Relaxed surfaces of CaPd3O4 (Pm-3n)

Miller indices refer to the conventional cell with roughly a = 5.7 Å. A slab's termination, or an adsorbate's site, needn't be the most stable one. Unless it was free, the lattice is the bulk crystal's, which may come from another functional.

A (211) slab with OH added as an adsorbate (Ca8HO33Pd24), relaxed in r2SCAN with the first 34 atoms held:
66
Lattice="8.1479 0 0 0 9.9791 0 0 0 24.4284" pbc="T T F"
O 2.06 4.219 6.42
O 6.088 9.209 6.42
Pd 7.176 0.746 6.97
Pd 0.971 5.735 6.97
O 4.077 2.501 7.415
O 4.071 7.49 7.415
Ca 4.179 -0.001 7.46
O 0.015 2.427 7.537
Pd 2.034 2.527 7.461
Ca 3.969 4.989 7.46
O 8.133 7.417 7.537
Pd 6.114 7.516 7.461
Pd 7.121 4.075 7.983
Pd 1.026 9.064 7.983
O 2.072 0.757 8.516
O 6.076 5.747 8.516
O 6.107 0.832 8.685
O 2.041 5.822 8.685
Pd 5.081 2.522 9.159
Pd 3.067 7.511 9.159
Ca 0.037 1.655 9.8
Pd 2.028 4.147 9.845
O 4.063 4.158 9.751
Ca 8.111 6.645 9.8
O 4.085 9.147 9.751
Pd 6.12 9.136 9.845
O 0.017 4.15 9.878
O 8.131 9.14 9.878
Pd 3.064 0.819 10.318
Pd 5.084 5.808 10.318
O 2.045 2.46 10.978
O 6.119 2.529 10.95
O 6.103 7.45 10.978
O 2.029 7.519 10.95
Pd 7.139 4.163 11.598
Pd 1.017 9.166 11.604
O 4.087 0.84 12.052
Pd 6.1 0.843 12.082
Ca 4.085 3.33 12.128
Pd 2.029 5.834 12.113
O 4.069 5.833 12.088
Ca 4.042 8.32 12.126
O 8.134 0.831 12.17
O 0.011 5.816 12.183
Pd 7.165 7.478 12.75
Pd 0.983 2.478 12.768
O 2.007 4.149 13.244
O 6.114 9.149 13.235
O 6.082 4.167 13.33
O 2.015 9.231 13.396
Pd 3.037 0.929 13.935
Pd 5.06 5.836 13.886
Pd 6.083 2.436 14.444
O 4.061 2.566 14.404
Pd 2.045 7.462 14.446
O 4.066 7.529 14.364
Ca 8.041 0.011 14.468
O 8.116 2.482 14.497
O 0.026 7.545 14.483
Ca 8.088 5.064 14.608
Pd 5.036 9.231 14.944
Pd 3.056 4.251 14.959
O 6.12 0.76 15.507
O 1.981 5.776 15.487
O 6.038 5.609 15.613
H 5.895 6.397 16.146

A (211) slab with OH added as an adsorbate (Ca8HO33Pd24), relaxed in r2SCAN with the first 34 atoms held:
66
Lattice="8.1479 0 0 0 9.9791 0 0 0 24.4284" pbc="T T F"
O 2.06 4.219 6.42
O 6.088 9.209 6.42
Pd 7.176 0.746 6.97
Pd 0.971 5.735 6.97
O 4.077 2.501 7.415
O 4.071 7.49 7.415
Ca 4.179 -0.001 7.46
O 0.015 2.427 7.537
Pd 2.034 2.527 7.461
Ca 3.969 4.989 7.46
O 8.133 7.417 7.537
Pd 6.114 7.516 7.461
Pd 7.121 4.075 7.983
Pd 1.026 9.064 7.983
O 2.072 0.757 8.516
O 6.076 5.747 8.516
O 6.107 0.832 8.685
O 2.041 5.822 8.685
Pd 5.081 2.522 9.159
Pd 3.067 7.511 9.159
Ca 0.037 1.655 9.8
Pd 2.028 4.147 9.845
O 4.063 4.158 9.751
Ca 8.111 6.645 9.8
O 4.085 9.147 9.751
Pd 6.12 9.136 9.845
O 0.017 4.15 9.878
O 8.131 9.14 9.878
Pd 3.064 0.819 10.318
Pd 5.084 5.808 10.318
O 2.045 2.46 10.978
O 6.119 2.529 10.95
O 6.103 7.45 10.978
O 2.029 7.519 10.95
Pd 7.136 4.166 11.608
Pd 1.006 9.161 11.609
O 4.082 0.843 12.052
Pd 6.092 0.838 12.082
Ca 4.083 3.333 12.124
Pd 2.037 5.831 12.123
O 4.096 5.866 12.057
Ca 4.027 8.336 12.119
O 8.124 0.821 12.171
O 0.013 5.813 12.189
Pd 0.979 2.463 12.773
Pd 7.137 7.458 12.767
O 6.092 9.137 13.238
O 1.954 4.139 13.312
O 6.108 4.2 13.385
O 1.978 9.24 13.412
Pd 3.022 0.934 13.94
Pd 4.996 5.841 13.918
Pd 6.085 2.43 14.443
O 4.078 2.574 14.365
O 4.013 7.543 14.352
O 8.118 2.464 14.51
Ca 0.035 4.993 14.538
Pd 2.007 7.466 14.464
O 8.119 7.489 14.516
Ca 8.021 9.969 14.473
Pd 5.01 9.225 14.948
Pd 3.145 4.292 14.951
O 6.103 0.75 15.5
O 1.991 5.782 15.499
O 4.977 5.114 15.864
H 4.668 5.834 16.431
